Relaxed structures: Pnma Ni3B(010) on Fm-3m Na2Te(110)

5 cells of Ni3B(010) on 3 of Na2Te(110), with [100] along [1-10]; the film is strained by +0.1% and −0.6% in the plane and +0.4% along its normal. The learned potential PET-MAD placed the film on the substrate, for up to three pairs of terminations. DFT then relaxed up to 6 Å on each side of the interface, with the rest of the substrate held and the rest of the film rigid, and the same atoms of each slab alone.

The interface (40 B, 48 Na, 120 Ni and 24 Te atoms), relaxed in r2SCAN+rVV10:
232
Lattice="5.1078 0 0 0 21.6704 0 0 0 44.8" pbc="T T F"
Te 2.564 3.611 6.522
Te 2.564 10.834 6.522
Te 2.564 18.058 6.522
Na 0.009 1.986 6.584
Na 0.009 5.235 6.589
Na 0.009 9.209 6.584
Na 0.009 12.459 6.589
Na 0.009 16.433 6.584
Na 0.009 19.682 6.589
Te 5.107 0.002 8.962
Na 2.555 1.823 9.029
Na 2.553 5.401 9.026
Te 5.107 7.226 8.962
Na 2.555 9.046 9.029
Na 2.553 12.624 9.026
Te 5.107 14.449 8.962
Na 2.555 16.27 9.029
Na 2.553 19.847 9.026
Na 0 1.806 11.57
Te 2.554 3.612 11.57
Na 0 5.418 11.57
Na 0 9.029 11.57
Te 2.554 10.835 11.57
Na 0 12.641 11.57
Na 0 16.253 11.57
Te 2.554 18.059 11.57
Na 0 19.864 11.57
Te 0 0 14.124
Na 2.554 1.806 14.124
Na 2.554 5.418 14.124
Te 0 7.224 14.124
Na 2.554 9.029 14.124
Na 2.554 12.641 14.124
Te 0 14.447 14.124
Na 2.554 16.253 14.124
Na 2.554 19.864 14.124
Na 0 1.806 16.678
Te 2.554 3.612 16.678
Na 0 5.418 16.678
Na 0 9.029 16.678
Te 2.554 10.835 16.678
Na 0 12.641 16.678
Na 0 16.253 16.678
Te 2.554 18.059 16.678
Na 0 19.864 16.678
Te 0 0 19.232
Na 2.554 1.806 19.232
Na 2.554 5.418 19.232
Te 0 7.224 19.232
Na 2.554 9.029 19.232
Na 2.554 12.641 19.232
Te 0 14.447 19.232
Na 2.554 16.253 19.232
Na 2.554 19.864 19.232
Te 2.57 18.062 21.634
Na 0.042 19.761 21.616
Na 5.102 16.343 21.651
Na 0.068 1.753 21.805
Te 2.595 3.515 21.788
Na 0.014 5.335 21.777
Na 5.052 9.135 21.827
Te 2.474 10.952 21.863
Na 5.002 12.741 21.907
Na 2.81 19.73 24.099
Na 2.773 1.567 24.268
Te 5.097 7.155 24.267
Te 4.898 14.966 24.343
Te 0.209 21.308 24.288
Na 2.241 16.748 24.379
Na 2.524 5.046 24.482
Na 2.428 9.126 24.45
Na 2.272 12.902 24.523
Ni 1.317 6.745 26.522
Ni 3.946 7.734 26.518
Ni 1.279 15.209 26.545
Ni 3.965 16.24 26.506
Ni 1.329 19.784 26.548
Ni 3.908 20.896 26.536
Ni 1.321 2.288 26.7
Ni 3.857 3.365 26.707
Ni 1.305 10.972 26.707
Ni 3.88 12.08 26.727
B 0.537 4.062 26.785
B 0.606 8.537 26.844
B 3.119 10.323 26.812
B 0.563 12.768 26.85
B 3.105 14.532 26.833
B 0.604 17.041 26.802
B 3.134 19.104 26.751
B 0.609 21.618 26.799
B 3.139 1.583 26.856
B 3.105 6.022 26.854
Ni 2.21 17.621 27.602
Ni 2.109 4.621 27.712
Ni 4.698 18.441 27.663
Ni 2.156 0.262 27.846
Ni 4.708 5.463 27.76
Ni 2.205 8.919 27.768
Ni 4.66 9.804 27.806
Ni 2.116 13.233 27.829
Ni 4.68 1.167 27.887
Ni 4.677 14.112 27.87
Ni 2.807 15.474 28.643
Ni 2.802 2.458 28.739
Ni 0.29 3.314 28.734
Ni 2.837 6.775 28.679
Ni 0.298 7.628 28.681
Ni 0.325 16.306 28.675
Ni 2.865 19.771 28.652
Ni 0.267 20.61 28.66
Ni 2.826 11.094 28.751
Ni 0.258 11.95 28.753
Ni 3.618 17.523 29.84
Ni 1.071 18.542 29.835
Ni 3.611 0.173 29.909
Ni 1.058 1.197 29.923
B 4.346 2.044 29.947
Ni 3.607 4.535 29.877
Ni 1.055 5.553 29.874
B 4.346 6.394 29.92
B 1.792 8.01 29.932
Ni 3.616 8.831 29.89
Ni 1.062 9.863 29.894
Ni 3.601 13.201 29.92
Ni 1.054 14.225 29.904
B 4.335 15.078 29.889
B 1.8 16.697 29.94
B 4.355 19.374 29.909
B 1.79 20.998 29.901
B 1.796 3.71 29.97
B 4.348 10.685 29.967
B 1.792 12.365 29.958
Ni 2.819 6.786 31.146
Ni 2.828 15.464 31.131
Ni 0.261 16.275 31.14
Ni 2.821 19.782 31.13
Ni 0.277 20.591 31.135
Ni 2.823 2.46 31.17
Ni 0.26 3.272 31.169
Ni 0.271 7.597 31.152
Ni 2.817 11.121 31.175
Ni 0.265 11.934 31.175
Ni 2.113 0.283 31.954
Ni 4.663 1.105 31.955
Ni 2.113 4.617 31.954
Ni 4.663 5.439 31.955
Ni 2.113 8.951 31.954
Ni 4.663 9.773 31.955
Ni 2.113 13.285 31.954
Ni 4.663 14.107 31.955
Ni 2.113 17.619 31.954
Ni 4.663 18.441 31.955
B 3.139 1.514 33.19
Ni 1.326 2.341 33.19
Ni 3.886 3.369 33.189
B 0.593 4.208 33.189
B 3.139 5.848 33.19
Ni 1.326 6.675 33.19
Ni 3.886 7.703 33.189
B 0.593 8.542 33.189
B 3.139 10.182 33.19
Ni 1.326 11.01 33.19
Ni 3.886 12.037 33.189
B 0.593 12.876 33.189
B 3.139 14.516 33.19
Ni 1.326 15.344 33.19
Ni 3.886 16.371 33.189
B 0.593 17.21 33.189
B 3.139 18.85 33.19
Ni 1.326 19.678 33.19
Ni 3.886 20.705 33.189
B 0.593 21.544 33.189
Ni 2.116 0.274 34.415
Ni 4.667 1.105 34.414
Ni 2.116 4.608 34.415
Ni 4.667 5.439 34.414
Ni 2.116 8.942 34.415
Ni 4.667 9.773 34.414
Ni 2.116 13.276 34.415
Ni 4.667 14.107 34.414
Ni 2.116 17.61 34.415
Ni 4.667 18.441 34.414
Ni 2.815 2.44 35.22
Ni 0.262 3.273 35.22
Ni 2.815 6.775 35.22
Ni 0.262 7.607 35.22
Ni 2.815 11.108 35.22
Ni 0.262 11.941 35.22
Ni 2.815 15.443 35.22
Ni 0.262 16.275 35.22
Ni 2.815 19.777 35.22
Ni 0.262 20.609 35.22
Ni 3.604 0.151 36.419
Ni 1.048 1.23 36.419
Ni 3.604 4.485 36.419
Ni 1.048 5.564 36.419
Ni 3.604 8.819 36.419
Ni 1.048 9.898 36.419
Ni 3.604 13.153 36.419
Ni 1.048 14.232 36.419
Ni 3.604 17.487 36.419
Ni 1.048 18.566 36.419
B 4.324 2.047 36.478
B 1.771 3.669 36.476
B 4.324 6.381 36.478
B 1.771 8.003 36.476
B 4.324 10.715 36.478
B 1.771 12.337 36.476
B 4.324 15.049 36.478
B 1.771 16.672 36.476
B 4.324 19.383 36.478
B 1.771 21.006 36.476
Ni 2.825 2.497 37.734
Ni 0.271 3.224 37.732
Ni 2.825 6.831 37.734
Ni 0.271 7.558 37.732
Ni 2.825 11.165 37.734
Ni 0.271 11.892 37.732
Ni 2.825 15.499 37.734
Ni 0.271 16.226 37.732
Ni 2.825 19.833 37.734
Ni 0.271 20.56 37.732
Ni 2.095 0.339 38.312
Ni 4.648 1.048 38.314
Ni 2.095 4.673 38.312
Ni 4.648 5.382 38.314
Ni 2.095 9.007 38.312
Ni 4.648 9.716 38.314
Ni 2.095 13.341 38.312
Ni 4.648 14.05 38.314
Ni 2.095 17.675 38.312
Ni 4.648 18.384 38.314

The strained slab of Pnma Ni3B(010) alone (40 B and 120 Ni atoms), relaxed in r2SCAN+rVV10:
160
Lattice="5.1078 0 0 0 21.6704 0 0 0 25.6" pbc="T T F"
Ni 1.329 2.337 6.976
Ni 3.883 3.397 6.976
Ni 1.327 6.67 6.976
Ni 3.881 7.734 6.976
Ni 1.329 11.002 6.976
Ni 3.882 12.063 6.976
Ni 1.328 15.341 6.976
Ni 3.883 16.402 6.976
Ni 1.327 19.67 6.976
Ni 3.881 20.734 6.976
B 3.132 1.612 7.087
B 0.578 4.122 7.087
B 3.131 5.949 7.088
B 0.577 8.455 7.088
B 3.132 10.277 7.087
B 0.577 12.786 7.087
B 3.131 14.618 7.087
B 0.578 17.126 7.087
B 3.131 18.949 7.088
B 0.577 21.454 7.087
Ni 2.142 0.266 8.064
Ni 4.697 1.133 8.063
Ni 2.143 4.6 8.064
Ni 4.695 5.468 8.064
Ni 2.141 8.934 8.067
Ni 4.697 9.802 8.066
Ni 2.143 13.269 8.061
Ni 4.697 14.135 8.061
Ni 2.142 17.602 8.066
Ni 4.695 18.471 8.066
Ni 2.833 2.438 9.004
Ni 0.278 3.295 9.003
Ni 2.832 6.772 9.005
Ni 0.278 7.628 9.005
Ni 2.832 11.107 9.004
Ni 0.28 11.964 9.004
Ni 2.833 15.44 9.004
Ni 0.278 16.297 9.004
Ni 2.832 19.775 9.005
Ni 0.279 20.631 9.005
Ni 3.609 0.191 10.187
Ni 1.054 1.21 10.188
B 4.348 2.047 10.237
B 1.794 3.688 10.235
Ni 3.609 4.525 10.187
Ni 1.054 5.543 10.188
B 4.347 6.38 10.238
B 1.794 8.023 10.235
Ni 3.609 8.859 10.188
Ni 1.054 9.878 10.189
B 4.348 10.715 10.236
B 1.794 12.357 10.236
Ni 3.609 13.193 10.186
Ni 1.054 14.211 10.187
B 4.348 15.049 10.238
B 1.794 16.69 10.234
Ni 3.609 17.527 10.188
Ni 1.054 18.545 10.189
B 4.347 19.383 10.237
B 1.794 21.026 10.236
Ni 2.819 2.46 11.456
Ni 0.267 3.276 11.456
Ni 2.819 6.794 11.456
Ni 0.267 7.61 11.457
Ni 2.82 11.128 11.456
Ni 0.266 11.944 11.456
Ni 2.819 15.462 11.456
Ni 0.267 16.278 11.456
Ni 2.819 19.796 11.456
Ni 0.267 20.612 11.457
Ni 2.113 0.29 12.255
Ni 4.663 1.112 12.256
Ni 2.113 4.624 12.255
Ni 4.663 5.446 12.256
Ni 2.113 8.958 12.255
Ni 4.663 9.78 12.256
Ni 2.113 13.292 12.255
Ni 4.663 14.114 12.256
Ni 2.113 17.626 12.255
Ni 4.663 18.448 12.256
B 3.14 1.521 13.49
Ni 1.326 2.348 13.49
Ni 3.886 3.376 13.49
B 0.593 4.215 13.49
B 3.14 5.855 13.49
Ni 1.326 6.682 13.49
Ni 3.886 7.71 13.49
B 0.593 8.549 13.49
B 3.14 10.189 13.49
Ni 1.326 11.017 13.49
Ni 3.886 12.044 13.49
B 0.593 12.883 13.49
B 3.14 14.523 13.49
Ni 1.326 15.351 13.49
Ni 3.886 16.378 13.49
B 0.593 17.217 13.49
B 3.14 18.857 13.49
Ni 1.326 19.685 13.49
Ni 3.886 20.712 13.49
B 0.593 21.551 13.49
Ni 2.116 0.281 14.715
Ni 4.667 1.112 14.714
Ni 2.116 4.615 14.715
Ni 4.667 5.446 14.714
Ni 2.116 8.949 14.715
Ni 4.667 9.78 14.714
Ni 2.116 13.283 14.715
Ni 4.667 14.114 14.714
Ni 2.116 17.617 14.715
Ni 4.667 18.448 14.714
Ni 2.815 2.447 15.52
Ni 0.262 3.28 15.52
Ni 2.815 6.782 15.52
Ni 0.262 7.614 15.52
Ni 2.815 11.116 15.52
Ni 0.262 11.948 15.52
Ni 2.815 15.45 15.52
Ni 0.262 16.282 15.52
Ni 2.815 19.784 15.52
Ni 0.262 20.616 15.52
Ni 3.605 0.158 16.719
Ni 1.048 1.237 16.72
Ni 3.605 4.492 16.719
Ni 1.048 5.571 16.72
Ni 3.605 8.826 16.719
Ni 1.048 9.905 16.72
Ni 3.605 13.16 16.719
Ni 1.048 14.239 16.72
Ni 3.605 17.494 16.719
Ni 1.048 18.573 16.72
B 4.324 2.054 16.778
B 1.771 3.676 16.777
B 4.324 6.388 16.778
B 1.771 8.01 16.777
B 4.324 10.722 16.778
B 1.771 12.344 16.777
B 4.324 15.056 16.778
B 1.771 16.678 16.777
B 4.324 19.39 16.778
B 1.771 21.012 16.777
Ni 2.825 2.504 18.034
Ni 0.271 3.231 18.033
Ni 2.825 6.838 18.034
Ni 0.271 7.565 18.033
Ni 2.825 11.172 18.034
Ni 0.271 11.899 18.033
Ni 2.825 15.506 18.034
Ni 0.271 16.233 18.033
Ni 2.825 19.84 18.034
Ni 0.271 20.567 18.033
Ni 2.095 0.346 18.613
Ni 4.648 1.054 18.614
Ni 2.095 4.68 18.613
Ni 4.648 5.389 18.614
Ni 2.095 9.014 18.613
Ni 4.648 9.723 18.614
Ni 2.095 13.348 18.613
Ni 4.648 14.057 18.614
Ni 2.095 17.682 18.613
Ni 4.648 18.391 18.614
